Relaxed structures: R-3m KErTe2(10-14) on I-42d CuGaSe2(110)

3 cells of KErTe2(10-14) on 3 of CuGaSe2(110), with [12-3-1] along [001]; the film is strained by +4.8% and −1.8% in the plane and −0.5% along its normal. The learned potential PET-MAD placed the film on the substrate, for up to three pairs of terminations. DFT then relaxed up to 6 Å on each side of the interface, with the rest of the substrate held and the rest of the film rigid, and the same atoms of each slab alone.

The interface (36 Cu, 18 Er, 36 Ga, 18 K, 72 Se and 36 Te atoms), relaxed in r2SCAN+rVV10:
216
Lattice="-8.9742 6.4309 0 -2.4254 -12.8617 0 0 0 56" pbc="T T F"
Se -5.826 -10.389 7.249
Se -8.009 -3.958 7.249
Se -1.218 -3.958 7.249
Se -10.363 -7.161 7.59
Se -3.572 -7.161 7.59
Se -5.755 -0.73 7.59
Cu -3.919 -9.452 8.194
Ga -8.323 -6.043 8.169
Ga -1.532 -6.043 8.169
Cu -6.102 -3.021 8.194
Ga -3.715 0.388 8.169
Cu -8.285 3.41 8.194
Cu -8.9 -3.403 9.39
Cu -2.108 -3.403 9.39
Cu -4.291 3.028 9.39
Se -2.328 -10.439 9.603
Se -6.91 -7.34 9.599
Ga -4.676 -6.427 9.588
Se -4.511 -4.008 9.603
Se -9.093 -0.909 9.599
Se -2.302 -0.909 9.599
Ga -6.859 0.004 9.588
Ga -0.067 0.004 9.588
Se -6.694 2.423 9.603
Cu -8.011 -6.438 11.544
Cu -1.22 -6.438 11.544
Se -7.962 -4.03 11.534
Se -1.171 -4.03 11.534
Cu -3.403 -0.008 11.544
Se -3.354 2.401 11.534
Ga -3.493 -9.636 11.558
Se -10.288 -7.215 11.578
Se -3.497 -7.215 11.578
Ga -5.675 -3.205 11.558
Se -5.68 -0.784 11.578
Ga -7.858 3.226 11.558
Se -6.873 -7.222 13.522
Cu -4.608 -6.431 13.537
Ga -9.095 -3.215 13.537
Ga -2.304 -3.215 13.537
Se -9.056 -0.791 13.522
Se -2.265 -0.791 13.522
Cu -6.791 0 13.537
Cu 0 0 13.537
Ga -4.487 3.215 13.537
Se -2.404 -10.463 13.552
Se -4.587 -4.032 13.552
Se -6.77 2.399 13.552
Se -5.782 -10.438 15.53
Cu -3.517 -9.646 15.515
Se -3.495 -7.247 15.5
Ga -8.004 -6.431 15.515
Ga -1.213 -6.431 15.515
Se -7.965 -4.007 15.53
Se -1.173 -4.007 15.53
Cu -5.7 -3.215 15.515
Se -5.678 -0.816 15.5
Ga -3.396 0 15.515
Cu -7.883 3.215 15.515
Se -7.861 5.615 15.5
Se -2.386 -10.438 17.478
Se -6.891 -7.247 17.508
Ga -4.608 -6.431 17.493
Se -4.569 -4.007 17.478
Cu -9.095 -3.215 17.493
Cu -2.304 -3.215 17.493
Se -9.074 -0.816 17.508
Se -2.283 -0.816 17.508
Ga -6.791 0 17.493
Ga 0 0 17.493
Se -6.752 2.424 17.478
Cu -4.487 3.215 17.493
Ga -3.517 -9.646 19.471
Se -10.269 -7.222 19.486
Se -3.478 -7.222 19.486
Cu -8.004 -6.431 19.471
Cu -1.213 -6.431 19.471
Se -7.982 -4.032 19.455
Se -1.191 -4.032 19.455
Ga -5.7 -3.215 19.471
Se -5.661 -0.791 19.486
Cu -3.396 0 19.471
Se -3.374 2.399 19.455
Ga -7.883 3.215 19.471
Se -6.873 -7.222 21.433
Cu -4.608 -6.431 21.449
Ga -9.095 -3.215 21.449
Ga -2.304 -3.215 21.449
Se -9.056 -0.791 21.433
Se -2.265 -0.791 21.433
Cu -6.791 0 21.449
Cu 0 0 21.449
Ga -4.487 3.215 21.449
Se -2.404 -10.463 21.464
Se -4.587 -4.032 21.464
Se -6.77 2.399 21.464
Se -5.782 -10.438 23.442
Cu -3.517 -9.646 23.427
Se -3.495 -7.247 23.411
Ga -8.004 -6.431 23.427
Ga -1.213 -6.431 23.427
Se -7.965 -4.007 23.442
Se -1.173 -4.007 23.442
Cu -5.7 -3.215 23.427
Se -5.678 -0.816 23.411
Ga -3.396 0 23.427
Cu -7.883 3.215 23.427
Se -7.861 5.615 23.411
Se -4.544 -3.981 25.349
Se -2.449 -10.449 25.375
Se -6.826 -7.294 25.376
Ga -4.573 -6.404 25.401
Cu -9.171 -3.208 25.359
Se -9.05 -0.823 25.41
Ga -6.757 0.013 25.43
Ga -0.008 -0.012 25.39
Se -6.718 2.429 25.378
Cu -2.257 -3.215 25.519
Se -2.303 -0.793 25.459
Cu -4.433 3.153 25.495
Se -7.954 -4.122 27.196
Ga -3.688 -9.703 27.336
Se -10.186 -7.254 27.312
Cu -7.891 -6.517 27.33
Se -1.034 -4.289 27.305
Ga -5.737 -3.154 27.31
Se -3.481 -7.263 27.407
Ga -7.829 3.186 27.402
Se -5.689 -0.756 27.466
Cu -10.066 -0.356 27.563
Cu -3.373 -0.075 27.561
Se -3.513 2.4 27.596
Ga -2.591 -2.853 28.348
Cu -5.092 -6.18 28.747
Ga -9.382 -2.952 28.655
Cu -0.272 0.153 28.815
Se -4.538 -3.917 29.244
Se -2.478 -10.408 29.283
Se -6.771 2.361 29.407
Se -7.15 -6.949 29.509
Se -2.215 -0.877 29.499
Ga -7.046 -9.33 29.577
Se -8.971 -0.914 29.639
Cu -6.675 -0.11 29.67
K -3.317 -7.566 31.752
Te -5.288 -0.363 31.839
K -1.708 0.983 32.143
Te -6.534 -9.295 32.178
K -2.704 -3.065 32.158
Te -5.938 -4.501 32.328
Er -8.188 -6.385 32.387
Er -7.703 -2.015 32.416
Er -6.902 2.159 32.413
Te -8.334 4.815 32.398
Te -10.005 -3.933 32.5
Te -9.435 0.627 32.603
Te -8.294 -6.413 35.405
Te -7.585 -2.021 35.411
K -4.405 -0.581 35.393
Te -6.726 2.206 35.406
K -5.937 -9.188 35.546
K -5.136 -4.894 35.55
Er -10.066 -3.809 35.539
Er -8.438 4.783 35.492
Te -3.623 -11.965 35.649
Te -2.826 -7.692 35.642
Er -9.322 0.52 35.577
Te -2.024 -3.319 35.673
Te -10.021 -3.791 38.582
Te -9.213 0.496 38.582
Te -8.404 4.783 38.582
Er -3.609 -11.961 38.742
Er -2.801 -7.674 38.742
K -7.69 -6.603 38.741
Er -1.992 -3.386 38.742
K -6.881 -2.315 38.741
K -6.073 1.972 38.741
Te -5.364 -9.416 38.9
Te -4.556 -5.128 38.9
Te -3.747 -0.841 38.9
Te -3.539 -11.908 41.81
Te -2.731 -7.621 41.81
Te -1.923 -3.334 41.81
Er -5.293 -9.36 41.969
Er -4.485 -5.072 41.969
K -9.374 -4.002 41.968
Er -3.676 -0.785 41.969
K -8.565 0.286 41.968
K -7.757 4.573 41.968
Te -7.048 -6.814 42.127
Te -6.24 -2.527 42.127
Te -5.431 1.76 42.127
Te -5.274 -9.383 45.094
Te -4.466 -5.096 45.094
Te -3.658 -0.809 45.094
Er -6.995 -6.814 45.242
Te -8.77 -4.236 45.232
Er -6.186 -2.527 45.242
Te -7.962 0.051 45.232
Er -5.378 1.76 45.242
Te -7.154 4.338 45.232
K -2.96 -12.159 45.251
K -2.152 -7.871 45.251
K -1.343 -3.584 45.251
Er -8.882 -4.197 48.202
Er -8.073 0.09 48.202
Er -7.265 4.377 48.202
Te -7.121 -6.775 48.349
Te -6.313 -2.488 48.349
Te -5.504 1.799 48.349
K -4.701 -9.574 48.574
K -3.892 -5.286 48.574
K -3.084 -0.999 48.574
Te -11.288 -5.945 48.698
Te -10.48 -1.658 48.698
Te -9.671 2.629 48.698

The strained slab of R-3m KErTe2(10-14) alone (18 Er, 18 K and 36 Te atoms), relaxed in r2SCAN+rVV10:
72
Lattice="-8.9742 6.4309 0 -2.4254 -12.8617 0 0 0 30.24" pbc="T T F"
Te -6.697 -8.918 6.816
Te -5.888 -4.631 6.816
Te -5.079 -0.344 6.818
K -3.456 -7.442 6.889
K -2.653 -3.149 6.889
K -1.84 1.132 6.887
Te -9.997 -3.819 7.167
Te -9.188 0.469 7.166
Te -8.38 4.756 7.167
Er -8.264 -6.388 7.328
Er -7.456 -2.101 7.329
Er -6.648 2.186 7.329
K -5.999 -9.153 10.227
K -5.19 -4.867 10.228
K -4.381 -0.58 10.23
Te -8.387 -6.348 10.255
Er -10.138 -3.777 10.254
Te -7.578 -2.061 10.255
Er -9.329 0.51 10.255
Te -6.77 2.226 10.255
Er -8.521 4.797 10.254
Te -3.667 -11.936 10.399
Te -2.859 -7.649 10.399
Te -2.05 -3.362 10.399
Te -10.081 -3.777 13.345
Te -9.273 0.51 13.345
Te -8.464 4.798 13.345
Er -3.669 -11.946 13.504
Er -2.861 -7.659 13.504
K -7.75 -6.588 13.503
Er -2.052 -3.372 13.504
K -6.941 -2.301 13.503
K -6.133 1.986 13.503
Te -5.424 -9.401 13.663
Te -4.616 -5.114 13.663
Te -3.807 -0.827 13.663
Te -3.599 -11.894 16.572
Te -2.791 -7.607 16.572
Te -1.982 -3.319 16.572
Er -5.353 -9.345 16.732
Er -4.545 -5.058 16.732
K -9.434 -3.987 16.73
Er -3.736 -0.771 16.732
K -8.625 0.3 16.73
K -7.817 4.587 16.73
Te -7.108 -6.8 16.89
Te -6.3 -2.513 16.89
Te -5.491 1.774 16.89
Te -5.334 -9.369 19.857
Te -4.526 -5.082 19.857
Te -3.717 -0.794 19.857
K -3.02 -12.144 20.014
K -2.212 -7.857 20.014
Er -7.054 -6.8 20.005
Te -8.83 -4.222 19.994
K -1.403 -3.57 20.014
Er -6.246 -2.512 20.005
Te -8.022 0.065 19.994
Er -5.437 1.775 20.005
Te -7.213 4.353 19.994
Er -8.942 -4.183 22.965
Er -8.133 0.105 22.965
Er -7.325 4.392 22.965
Te -7.181 -6.761 23.112
Te -6.373 -2.474 23.112
Te -5.564 1.814 23.112
K -4.761 -9.559 23.337
K -3.952 -5.272 23.337
K -3.144 -0.985 23.337
Te -2.374 -12.361 23.461
Te -1.565 -8.074 23.461
Te -0.757 -3.787 23.461
